Relaxed structures: amorphous Fe60B32Y8

A learned potential made each cell by melting and quenching, and DFT then relaxed it at 0 K.

A cell of the glass, with its volume free (32 B, 60 Fe and 8 Y atoms), relaxed in r2SCAN:
100
Lattice="10.3996 0 0 0 10.3996 0 0 0 10.3996" pbc="T T T"
Y 7.547 0.914 0.398
Fe 9.094 7.9 0.623
Fe 5.482 5.069 0.802
B 5.502 2.879 1.051
Fe 5.308 9.473 1.15
B 3.355 5.334 1.189
Fe 1.486 6.974 1.225
B 3.741 2.375 1.346
Fe 7.465 3.943 1.26
Fe 4.166 7.341 1.342
B 2.801 8.938 1.308
Fe 2.942 0.56 1.631
Fe 1.986 3.813 1.704
B 7.367 8.938 1.687
B 5.133 1.224 1.846
Fe 6.735 6.876 1.774
Y 9.638 5.383 2.303
B 10.19 7.867 2.369
Y 10.288 1.896 2.539
B 4.766 5.812 2.513
Fe 9.111 9.737 2.466
B 8.453 7.731 2.606
Fe 1.154 9.327 2.642
Fe 4.315 3.811 2.687
B 2.76 2.304 2.837
B 2.74 7.908 2.891
Fe 6.575 0.26 2.96
Fe 6.523 2.609 2.966
Fe 2.792 5.834 3.103
Fe 6.446 4.966 3.292
Fe 4.006 9.577 3.324
Fe 6.941 8.578 3.731
Fe 1.021 6.999 3.833
Fe 4.438 1.558 3.93
Fe 4.811 7.384 3.906
Fe 1.955 0.773 3.974
B 4.437 5.266 4.205
B 0.041 10.241 4.175
Fe 7.746 6.541 4.438
Fe 9.504 8.314 4.373
Fe 8.397 0.367 4.455
B 6.514 1.557 4.716
Fe 2.226 8.787 4.834
Y 2.289 3.447 5.159
Y 8.233 3.66 5.169
B 5.78 5.868 5.198
Fe 5.836 10.091 5.317
Fe 5.419 3.833 5.363
B 4.22 8.854 5.42
Fe 10.308 5.729 5.553
Fe 0.056 1.261 5.717
B 0.692 7.7 5.732
B 7.756 9.098 5.675
Fe 3.019 0.387 5.992
Fe 6.013 7.783 6.075
Fe 5.052 1.758 6.307
Y 3.282 6.47 6.411
Fe 7.704 1.073 6.531
Fe 9.736 9.414 6.462
Fe 8.407 7.253 6.616
Fe 9.72 3.034 7.193
Fe 6.532 5.431 7.169
B 0.359 6.965 7.203
B 6.553 3.15 7.254
Fe 1.645 8.749 7.325
B 0.785 0.166 7.45
Fe 4.333 9.469 7.487
Fe 1.144 4.715 7.621
Fe 4.567 3.923 7.746
Fe 7.232 9.324 7.823
Fe 1.264 2.049 7.863
B 7.936 4.074 8.025
Fe 9.418 5.497 7.98
B 2.388 0.176 8.087
Fe 9.246 0.702 8.229
Fe 3.594 1.768 8.226
B 7.877 2.374 8.233
Fe 6.11 1.182 8.28
Fe 5.391 7.511 8.41
B 2.522 3.566 8.621
B 3.201 7.981 8.574
Fe 9.369 7.792 8.681
Fe 1.25 7.049 9.025
B 5.515 5.431 9.109
B 5.625 9.805 9.341
B 8.668 9.48 9.393
Fe 6.398 3.462 9.456
Fe 3.62 6.225 9.656
Fe 3.547 9.779 9.724
Fe 7.724 5.779 9.832
Y 9.736 3.357 9.895
Fe 1.607 4.948 10.047
B 9.957 6.176 10.033
Fe 7.008 8.388 10.083
Fe 4.775 1.322 10.203
Fe 2.184 2.097 10.232
Fe 3.887 3.765 10.164
Y 0.694 9.911 10.185
B 5.737 6.779 10.271
B 2.679 7.999 10.259

A cell of the glass, with its volume free (32 B, 60 Fe and 8 Y atoms), relaxed in r2SCAN:
100
Lattice="10.3474 0 0 0 10.3474 0 0 0 10.3474" pbc="T T T"
Fe 3.291 5.705 0.042
B 9.137 9.815 0.184
B 6.233 8.934 0.319
B 3.104 9.695 0.442
Fe 8.181 7.98 0.535
Fe 5.919 6.995 0.775
Fe 2.04 7.813 0.916
B 10.207 8.539 0.893
Fe 6.01 2.668 1.016
B 8.059 2.19 1.173
Fe 7.062 0.235 1.274
Fe 10.033 1.024 1.313
Fe 3.502 3.239 1.501
Fe 2.522 1.012 1.557
Fe 1.035 3.363 1.613
B 3.955 6.988 1.592
Fe 4.93 5.09 1.724
Y 7.75 4.876 1.821
Fe 4.536 9.099 1.829
B 9.411 2.907 1.976
B 6.716 8.533 1.993
Fe 2.214 5.519 2.195
Fe 8.75 9.389 2.444
Fe 1.211 9.536 2.431
Fe 4.962 1.197 2.555
B 5.259 3.357 2.989
Fe 5.478 7.011 3.201
Y 10.157 7.07 3.173
Fe 2.804 7.632 3.212
B 7.519 7.863 3.387
Fe 0.477 1.944 3.618
B 1.598 3.948 3.552
B 5.838 4.969 3.601
Y 7.856 1.64 3.676
Fe 9.876 4.14 3.689
Fe 6.15 9.605 3.704
Fe 2.987 2.335 3.755
Fe 3.382 10.07 3.842
Fe 3.776 4.745 3.917
B 10.125 10.03 3.911
B 1.403 0.25 4.189
Fe 7.566 6.049 4.453
B 3.58 6.645 4.744
B 8.114 4.135 4.797
Fe 1.726 5.504 4.899
Fe 8.598 8.94 4.903
B 6.635 7.915 5.023
Fe 4.941 1.337 5.091
Fe 6.069 3.577 5.078
Fe 4.568 8.351 5.139
Fe 5.467 5.947 5.529
Fe 1.052 3.274 5.662
Fe 9.6 5.415 5.704
Y 1.592 8.453 5.748
Fe 10.262 0.468 5.819
Fe 2.297 1.126 5.774
B 3.843 10.016 5.91
Fe 3.746 3.518 5.974
Fe 7.812 7.14 6.629
Fe 3.3 6.193 6.677
B 5.85 7.707 6.666
Y 8.57 2.513 6.77
Y 6.749 10.115 6.787
Fe 7.486 4.868 6.854
B 5.529 4.352 6.974
B 2.138 4.499 6.993
B 0.672 1.843 7.246
Fe 0.82 6.109 7.249
Fe 5.453 2.312 7.508
Fe 3.883 0.597 7.649
Fe 4.156 8.514 7.558
B 9.233 5.751 7.814
Fe 1.487 0.1 7.947
Fe 2.497 2.546 7.906
Fe 5.587 6.185 8.064
Fe 0.372 3.836 8.152
Y 9.565 8.488 8.252
Fe 4.02 4.375 8.354
B 2.205 5.413 8.593
B 3.689 6.562 8.612
B 8.631 4.398 8.717
Fe 2.012 7.66 8.691
Fe 6.534 8.173 8.743
Fe 9.673 0.923 8.871
Fe 6.563 3.866 8.946
B 3.044 9.473 9.035
Fe 7.699 6.167 9.296
Fe 7.188 1.583 9.46
B 2.813 0.72 9.626
Fe 5.146 0.066 9.663
Fe 4.236 2.272 9.674
B 2.236 3.962 9.726
B 7.574 9.771 9.656
Fe 1.323 2.134 9.945
Fe 9.233 2.958 10.019
Fe 4.231 8.036 9.982
B 5.95 5.303 10.181
Y 0.18 5.798 10.244
Fe 1.029 9.91 10.216
B 4.778 4.083 10.309

A cell of the glass, with its volume free (32 B, 60 Fe and 8 Y atoms), relaxed in r2SCAN:
100
Lattice="10.378 0 0 0 10.378 0 0 0 10.378" pbc="T T T"
Fe 1.207 4.424 0.136
B 2.27 0.636 0.237
Fe 0.375 7.494 0.153
Fe 7.464 8.361 0.208
Fe 6.797 2.593 0.807
B 10.304 2.878 1.296
Fe 2.099 9.058 1.276
Fe 4.863 9.578 1.332
Fe 3.494 5.005 1.427
B 5.93 7.757 1.43
Fe 9.484 9.402 1.396
B 5.393 1.23 1.575
B 1.789 6.977 1.621
Y 9.511 5.378 1.667
Fe 0.786 0.962 1.892
Fe 3.25 0.855 2.003
Fe 7.063 10.334 1.962
Fe 1.839 3.312 2.125
Fe 3.973 7.205 2.08
Fe 8.756 1.63 2.157
Y 6.3 5.114 2.614
Fe 4.518 2.833 2.653
Fe 7.851 7.845 2.673
B 6.667 1.989 2.786
B 3.557 9.311 2.84
B 10.343 2.754 3.025
Fe 0.301 7.863 3.02
Fe 1.836 5.642 3.082
B 1.867 9.829 3.217
B 8.663 10.002 3.317
Fe 5.438 8.433 3.417
B 0.021 9.917 3.361
B 3.3 4.329 3.476
Fe 5.167 0.667 3.663
Fe 8.349 3.21 3.924
B 7.14 9.336 3.923
Fe 2.568 7.762 4.037
Fe 8.776 5.962 4.203
B 6.225 2.701 4.307
Fe 4.337 6.01 4.354
Fe 0.201 4.212 4.475
Fe 7.403 0.86 4.584
Fe 9.835 1.249 4.592
Y 2.23 2.116 4.561
B 0.516 6.417 4.572
Fe 4.523 3.671 4.943
Fe 3.537 9.86 4.858
Fe 6.633 7.121 4.957
Fe 1.138 9.81 5.081
B 4.561 8.023 5.232
Fe 6.667 4.512 5.393
Fe 2.231 5.36 5.464
B 8.751 4.377 5.597
Y 8.987 8.599 5.569
Fe 6.051 9.427 5.79
B 3.454 6.956 6.013
B 7.998 5.947 6.129
Fe 1.412 7.633 6.193
Fe 7.523 2.518 6.285
Fe 9.906 2.841 6.444
Fe 10.067 5.811 6.405
B 2.378 0.302 6.467
B 0.818 1.124 6.505
Y 4.889 1.386 6.921
Fe 4.481 4.915 6.887
Fe 5.31 7.215 6.983
B 6.572 5.642 7.127
Fe 3.556 9.022 7.091
Fe 0.533 9.625 7.344
B 6.163 3.931 7.459
Fe 7.811 0.371 7.576
Y 1.949 3.683 7.687
Fe 8.232 4.421 7.687
B 1.126 6.317 7.734
B 10.217 7.548 7.677
Fe 8.009 7.036 7.917
Fe 3.16 6.483 7.956
B 8.579 2.391 8.14
Fe 10.16 1.267 8.272
Fe 6.247 8.965 8.322
Fe 2.225 0.768 8.441
B 9.965 3.431 8.532
B 4.421 7.902 8.762
Fe 1.774 8.293 8.79
Fe 6.773 2.554 8.853
Fe 9.145 8.96 8.892
Fe 9.939 5.594 8.982
B 1.652 6.034 9.323
Y 5.928 5.706 9.629
Fe 3.733 9.773 9.638
B 3.112 5.182 9.704
B 8.727 6.986 9.826
Fe 6.06 0.433 9.922
Fe 0.606 10.067 9.979
Fe 8.499 0.751 10.126
Fe 0.914 2.136 10.098
Y 3.986 2.655 10.126
Fe 8.888 3.203 10.188
B 5.297 8.296 10.213
Fe 3.193 7.202 10.34

A cell of the glass, with its volume free (32 B, 60 Fe and 8 Y atoms), relaxed in r2SCAN:
100
Lattice="10.324 0 0 0 10.324 0 0 0 10.324" pbc="T T T"
Fe 4.191 0.568 0.168
Fe 3.098 2.808 0.311
Fe 5.799 2.656 0.407
Fe 0.895 6.319 0.355
Fe 8.021 1.143 0.535
B 7.608 3.522 0.513
B 0.999 2.136 0.568
Fe 0.041 0.334 0.717
Fe 2.349 9.311 0.734
Fe 8.703 8.711 0.876
B 2.161 1.028 1.026
B 6.062 0.748 1.194
Fe 9.508 2.905 1.203
Fe 6.359 5.102 1.339
B 10.189 4.833 1.453
B 4.604 3.815 1.589
Fe 8.825 6.485 1.556
Y 3.559 6.608 1.63
B 8.352 4.511 1.751
Fe 6.47 7.545 1.75
Fe 4.872 9.495 1.925
Fe 0.529 8.34 1.998
B 3.137 0.245 2.235
Fe 4.431 1.871 2.358
B 9.442 9.811 2.489
Y 1.968 3.386 2.741
Fe 7.296 9.936 2.693
Fe 0.776 6.163 2.905
Fe 1.153 0.208 2.956
Y 7.024 2.587 2.975
Fe 9.445 1.46 3.068
Fe 2.796 8.73 3.305
Fe 9.634 4.165 3.4
Fe 4.92 4.407 3.404
B 5.556 6.327 3.494
Fe 8.699 7.862 3.516
Fe 7.415 5.345 3.624
Fe 5.186 8.371 3.877
Fe 3.483 6.156 4.22
Fe 3.262 0.757 4.301
B 4.196 2.629 4.271
B 6.875 7.186 4.287
Fe 9.808 9.67 4.536
Fe 5.657 0.457 4.614
Fe 1.005 7.734 4.807
B 3.57 4.136 4.882
Fe 9.616 6.066 4.906
B 1.623 9.799 4.907
Fe 1.561 5.072 5.09
Fe 7.997 0.983 5.227
Fe 8.645 3.49 5.364
Fe 7.365 8.836 5.485
Y 0.507 1.834 5.552
Fe 3.319 8.697 5.731
B 2.547 6.82 5.849
Fe 5.27 6.967 5.769
B 5.349 9.12 5.818
B 9.444 8.069 5.99
Y 5.983 3.261 6.135
B 2.493 0.265 6.243
Fe 3.171 2.531 6.167
B 10.23 4.48 6.169
B 8.981 9.764 6.476
Fe 3.397 5.157 6.686
Fe 4.475 0.402 6.777
Fe 0.719 9.399 6.829
B 8.353 2.165 6.931
B 1.42 3.979 6.876
Y 7.847 6.027 6.97
B 3.611 7.172 7.21
Fe 6.932 0.485 7.439
Fe 5.944 8.5 7.717
Y 0.728 6.465 7.752
Fe 9.835 3.381 7.94
Fe 5.289 6.18 8.036
Fe 9.389 0.737 8.116
B 4.68 4.247 8.066
Fe 8.584 8.582 8.166
Fe 3.012 8.905 8.227
Fe 2.664 3.846 8.426
Y 1.875 1.141 8.626
Fe 4.718 2.228 8.582
B 5.058 10.265 8.699
Fe 7.751 2.53 8.908
Fe 3.252 6.369 9.137
Fe 6.572 4.539 9.194
Fe 0.355 8.844 9.427
B 6.181 1.068 9.544
B 9.94 2.054 9.698
Fe 7.246 7.066 9.695
B 2.105 7.822 9.732
B 8.833 9.961 9.659
B 9.354 7.119 9.783
Fe 8.899 5.028 9.93
Fe 4.688 8.28 9.878
Fe 0.742 3.911 10.014
Fe 4.434 4.553 10.037
B 5.405 6.316 10.146
Fe 6.706 9.484 10.055
B 2.441 4.861 10.237
